Relaxed structures from a DFT study of Ta at the (11-24)[1-100] symmetric tilt grain boundary in hcp Ru

They can include metastable forms and reference structures, such as a clean host or a free molecule. Learned potentials proposed many of the starting structures, and made any amorphous part.

A slab (Ru119Ta, net moment 6.1 μB), relaxed in r2SCAN with the first 20 atoms held:
120
Lattice="4.6836 -6.8859 0 4.6836 6.8859 0 0 0 37.31" pbc="T T F"
Ru 4.282 -0.715 16.455
Ru 2.748 2.728 16.455
Ru 7.431 2.728 16.455
Ru 4.282 6.171 16.455
Ru 5.079 -5.176 17.073
Ru 1.951 -1.733 17.073
Ru 6.635 -1.733 17.073
Ru 5.079 1.71 17.073
Ru 4.288 -2.728 18.237
Ru 2.741 0.715 18.237
Ru 7.425 0.715 18.237
Ru 4.289 4.158 18.237
Ru 5.077 -5.18 19.399
Ru 1.953 -1.737 19.399
Ru 6.638 -1.737 19.399
Ru 5.076 1.706 19.399
Ru 4.279 -0.718 20.015
Ru 2.751 2.725 20.015
Ru 7.434 2.725 20.015
Ru 4.279 6.168 20.015
Ru 4.287 -1.722 6.493
Ru 2.743 1.72 6.493
Ru 7.427 1.72 6.493
Ru 4.287 5.163 6.493
Ru 5.059 -6.206 7.266
Ru 1.97 -2.763 7.265
Ru 6.654 -2.763 7.265
Ru 5.059 0.68 7.266
Ru 4.314 -3.807 7.983
Ru 2.715 -0.365 7.982
Ru 7.399 -0.365 7.982
Ru 4.314 3.079 7.983
Ru 5.087 -1.439 8.863
Ru 1.944 2.005 8.863
Ru 6.628 2.005 8.863
Ru 5.087 5.447 8.863
Ru 4.294 -5.95 9.701
Ru 2.736 -2.508 9.701
Ru 7.42 -2.508 9.701
Ru 4.294 0.935 9.701
Ru 5.073 -3.574 10.541
Ru 1.957 -0.13 10.541
Ru 6.641 -0.13 10.541
Ru 5.073 3.312 10.541
Ru 4.295 -1.191 11.364
Ru 2.735 2.251 11.364
Ru 7.418 2.251 11.364
Ru 4.295 5.694 11.364
Ru 5.087 -5.691 12.215
Ru 1.944 -2.248 12.215
Ru 6.628 -2.248 12.215
Ru 5.086 1.194 12.214
Ru 4.302 -3.312 13.053
Ru 2.728 0.132 13.053
Ru 7.412 0.131 13.053
Ru 4.302 3.574 13.053
Ru 5.075 -0.923 13.898
Ru 1.955 2.52 13.898
Ru 6.639 2.52 13.898
Ru 5.075 5.963 13.898
Ru 4.259 -5.429 14.676
Ru 2.771 -1.987 14.677
Ru 7.454 -1.987 14.677
Ru 4.259 1.456 14.676
Ru 5.048 -3.056 15.612
Ru 1.982 0.387 15.612
Ru 6.666 0.387 15.612
Ru 5.048 3.83 15.612
Ru 5.046 -3.055 20.854
Ru 1.984 0.389 20.855
Ru 6.668 0.39 20.853
Ru 5.046 3.833 20.855
Ru 4.257 -5.438 21.796
Ru 2.772 -1.994 21.797
Ru 7.457 -1.993 21.797
Ru 4.261 1.448 21.798
Ru 5.078 -0.932 22.576
Ru 1.956 2.512 22.573
Ru 6.641 2.514 22.575
Ru 5.076 5.954 22.577
Ru 4.304 -3.316 23.423
Ru 2.727 0.126 23.426
Ru 7.413 0.118 23.434
Ru 4.303 3.564 23.433
Ru 5.085 -5.679 24.245
Ru 1.948 -2.241 24.242
Ru 6.632 -2.245 24.248
Ru 5.085 1.201 24.245
Ru 4.295 -1.201 25.109
Ru 7.423 2.246 25.11
Ru 2.74 2.25 25.105
Ru 4.299 5.691 25.114
Ru 5.078 -3.572 25.931
Ru 1.957 -0.13 25.941
Ru 6.64 -0.136 25.935
Ru 5.078 3.308 25.927
Ru 4.306 -5.955 26.779
Ru 2.735 -2.517 26.774
Ru 7.416 -2.529 26.774
Ru 4.298 0.932 26.78
Ru 5.075 -1.438 27.584
Ru 1.95 1.985 27.635
Ru 6.639 2.008 27.598
Ru 5.082 5.457 27.61
Ru 2.763 -0.414 28.444
Ru 7.438 -0.382 28.442
Ru 4.298 3.062 28.447
Ru 4.312 -3.836 28.475
Ru 5.015 -6.212 29.343
Ru 1.97 -2.743 29.297
Ru 6.619 -2.726 29.284
Ru 5.081 0.686 29.296
Ru 4.322 -1.685 30.046
Ru 7.4 1.731 30.032
Ru 4.289 5.14 30.06
Ta 2.722 1.776 30.22
Ru 1.954 -0.654 30.837
Ru 6.66 -0.659 30.821
Ru 5.073 -4.093 30.872
Ru 5.113 2.765 30.857

A slab (Ru119Ta, net moment 6.7 μB), relaxed in r2SCAN with the first 20 atoms held:
120
Lattice="4.6836 -6.8859 0 4.6836 6.8859 0 0 0 37.31" pbc="T T F"
Ru 4.282 -0.715 16.455
Ru 2.748 2.728 16.455
Ru 7.431 2.728 16.455
Ru 4.282 6.171 16.455
Ru 5.079 -5.176 17.073
Ru 1.951 -1.733 17.073
Ru 6.635 -1.733 17.073
Ru 5.079 1.71 17.073
Ru 4.288 -2.728 18.237
Ru 2.741 0.715 18.237
Ru 7.425 0.715 18.237
Ru 4.289 4.158 18.237
Ru 5.077 -5.18 19.399
Ru 1.953 -1.737 19.399
Ru 6.638 -1.737 19.399
Ru 5.076 1.706 19.399
Ru 4.279 -0.718 20.015
Ru 2.751 2.725 20.015
Ru 7.434 2.725 20.015
Ru 4.279 6.168 20.015
Ru 4.287 -1.723 6.493
Ru 2.744 1.72 6.493
Ru 7.427 1.72 6.493
Ru 4.287 5.163 6.493
Ru 5.06 -6.206 7.266
Ru 1.97 -2.763 7.266
Ru 6.654 -2.763 7.266
Ru 5.059 0.68 7.266
Ru 4.314 -3.807 7.983
Ru 2.715 -0.365 7.982
Ru 7.399 -0.365 7.982
Ru 4.314 3.078 7.983
Ru 5.087 -1.439 8.863
Ru 1.944 2.004 8.863
Ru 6.628 2.004 8.863
Ru 5.087 5.447 8.863
Ru 4.294 -5.951 9.701
Ru 2.736 -2.508 9.701
Ru 7.42 -2.508 9.701
Ru 4.294 0.935 9.701
Ru 5.073 -3.574 10.541
Ru 1.957 -0.13 10.541
Ru 6.641 -0.13 10.541
Ru 5.073 3.312 10.542
Ru 4.295 -1.192 11.364
Ru 2.735 2.251 11.364
Ru 7.418 2.251 11.364
Ru 4.295 5.694 11.364
Ru 5.087 -5.692 12.215
Ru 1.944 -2.248 12.215
Ru 6.628 -2.248 12.215
Ru 5.086 1.194 12.215
Ru 4.302 -3.312 13.053
Ru 2.728 0.131 13.053
Ru 7.412 0.131 13.053
Ru 4.302 3.574 13.053
Ru 5.075 -0.923 13.898
Ru 1.955 2.52 13.898
Ru 6.639 2.52 13.898
Ru 5.075 5.963 13.898
Ru 4.259 -5.43 14.676
Ru 2.771 -1.987 14.677
Ru 7.455 -1.987 14.677
Ru 4.259 1.456 14.676
Ru 5.048 -3.056 15.612
Ru 1.982 0.387 15.612
Ru 6.666 0.386 15.612
Ru 5.048 3.83 15.612
Ru 5.047 -3.054 20.855
Ru 1.984 0.389 20.852
Ru 6.668 0.389 20.854
Ru 5.046 3.832 20.854
Ru 4.26 -5.436 21.795
Ru 2.773 -1.993 21.797
Ru 7.456 -1.993 21.796
Ru 4.259 1.449 21.795
Ru 5.075 -0.933 22.577
Ru 1.957 2.512 22.578
Ru 6.639 2.511 22.577
Ru 5.076 5.954 22.576
Ru 4.305 -3.317 23.43
Ru 2.727 0.123 23.43
Ru 7.412 0.125 23.42
Ru 4.303 3.566 23.43
Ru 5.085 -5.681 24.239
Ru 1.945 -2.248 24.248
Ru 6.632 -2.24 24.242
Ru 5.083 1.203 24.242
Ru 4.298 -1.2 25.12
Ru 2.736 2.243 25.109
Ru 7.42 2.243 25.11
Ru 4.294 5.691 25.112
Ru 5.079 -3.579 25.939
Ru 1.954 -0.132 25.942
Ru 6.626 -0.129 25.922
Ru 5.074 3.308 25.941
Ru 4.306 -5.944 26.767
Ru 2.733 -2.518 26.766
Ru 7.411 -2.51 26.778
Ru 4.305 0.926 26.766
Ru 5.081 -1.443 27.623
Ru 1.949 1.995 27.604
Ru 6.63 1.994 27.606
Ru 5.075 5.45 27.596
Ru 4.283 -3.84 28.445
Ru 7.428 -0.393 28.448
Ru 2.741 -0.386 28.452
Ru 4.291 3.074 28.456
Ru 5.053 -6.2 29.324
Ru 6.64 -2.769 29.336
Ru 1.962 -2.744 29.282
Ru 5.046 0.673 29.329
Ru 4.283 -1.747 30.068
Ru 2.732 1.732 30.066
Ru 7.404 1.79 30.11
Ru 4.34 5.169 30.075
Ru 5.052 -4.127 30.825
Ru 1.968 -0.661 30.824
Ta 6.715 -0.615 30.811
Ru 5.071 2.778 30.821

A slab (Ru119Ta, net moment 2.3 μB), relaxed in r2SCAN with the first 20 atoms held:
120
Lattice="4.6836 -6.8859 0 4.6836 6.8859 0 0 0 37.31" pbc="T T F"
Ru 4.282 -0.715 16.455
Ru 2.748 2.728 16.455
Ru 7.431 2.728 16.455
Ru 4.282 6.171 16.455
Ru 5.079 -5.176 17.073
Ru 1.951 -1.733 17.073
Ru 6.635 -1.733 17.073
Ru 5.079 1.71 17.073
Ru 4.288 -2.728 18.237
Ru 2.741 0.715 18.237
Ru 7.425 0.715 18.237
Ru 4.289 4.158 18.237
Ru 5.077 -5.18 19.399
Ru 1.953 -1.737 19.399
Ru 6.638 -1.737 19.399
Ru 5.076 1.706 19.399
Ru 4.279 -0.718 20.015
Ru 2.751 2.725 20.015
Ru 7.434 2.725 20.015
Ru 4.279 6.168 20.015
Ta 6.618 -0.59 5.7
Ru 7.451 1.743 6.423
Ru 4.299 5.206 6.435
Ru 4.293 -1.748 6.457
Ru 2.729 1.731 6.478
Ru 6.647 -2.742 7.217
Ru 5.029 0.676 7.21
Ru 5.057 -6.2 7.255
Ru 1.966 -2.782 7.264
Ru 4.336 -3.792 8.002
Ru 2.713 -0.376 7.971
Ru 7.424 -0.376 8.046
Ru 4.322 3.1 7.961
Ru 5.08 -1.445 8.837
Ru 6.629 1.998 8.846
Ru 1.948 1.993 8.864
Ru 5.081 5.459 8.863
Ru 4.308 -5.93 9.71
Ru 2.743 -2.519 9.694
Ru 7.416 -2.506 9.71
Ru 4.292 0.933 9.714
Ru 5.08 -3.568 10.54
Ru 1.959 -0.134 10.53
Ru 5.068 3.314 10.521
Ru 6.625 -0.13 10.562
Ru 4.297 -1.19 11.355
Ru 2.734 2.248 11.368
Ru 7.414 2.249 11.366
Ru 4.297 5.697 11.361
Ru 5.091 -5.692 12.219
Ru 1.942 -2.253 12.206
Ru 6.628 -2.247 12.22
Ru 5.086 1.206 12.223
Ru 4.304 -3.309 13.048
Ru 2.726 0.127 13.049
Ru 4.301 3.575 13.047
Ru 7.414 0.134 13.06
Ru 5.073 -0.923 13.898
Ru 1.955 2.52 13.898
Ru 6.638 2.518 13.895
Ru 5.077 5.961 13.892
Ru 4.262 -5.428 14.678
Ru 2.77 -1.988 14.674
Ru 7.455 -1.985 14.677
Ru 4.257 1.457 14.679
Ru 5.048 -3.055 15.611
Ru 1.982 0.389 15.617
Ru 6.667 0.385 15.61
Ru 5.047 3.83 15.611
Ru 5.047 -3.056 20.857
Ru 1.984 0.386 20.858
Ru 6.667 0.388 20.855
Ru 5.046 3.831 20.856
Ru 4.258 -5.437 21.796
Ru 2.772 -1.99 21.793
Ru 7.455 -1.992 21.796
Ru 4.261 1.45 21.798
Ru 5.075 -0.931 22.579
Ru 1.956 2.513 22.578
Ru 6.639 2.515 22.575
Ru 5.075 5.956 22.573
Ru 4.303 -3.316 23.422
Ru 2.728 0.13 23.426
Ru 7.408 0.127 23.427
Ru 4.303 3.569 23.424
Ru 5.083 -5.682 24.245
Ru 1.946 -2.244 24.245
Ru 6.628 -2.237 24.247
Ru 5.085 1.195 24.252
Ru 4.298 -1.2 25.114
Ru 2.733 2.25 25.113
Ru 7.421 2.248 25.107
Ru 4.292 5.69 25.105
Ru 5.077 -3.588 25.937
Ru 1.953 -0.127 25.931
Ru 5.08 3.304 25.926
Ru 6.638 -0.132 25.95
Ru 4.291 -5.963 26.77
Ru 2.723 -2.502 26.768
Ru 7.417 -2.506 26.777
Ru 4.304 0.926 26.768
Ru 5.085 -1.443 27.614
Ru 1.951 2.021 27.621
Ru 6.633 1.992 27.606
Ru 5.086 5.437 27.588
Ru 4.277 -3.847 28.431
Ru 2.741 -0.371 28.442
Ru 4.289 3.049 28.433
Ru 7.39 -0.37 28.515
Ru 5.048 -6.193 29.302
Ru 1.96 -2.73 29.321
Ru 6.661 -2.748 29.299
Ru 5.084 0.689 29.274
Ru 4.271 -1.761 30.032
Ru 7.382 1.796 30.035
Ru 4.35 5.172 29.98
Ru 2.739 1.762 30.083
Ru 5.101 -4.111 30.782
Ru 1.962 -0.635 30.808
Ru 5.076 2.751 30.788
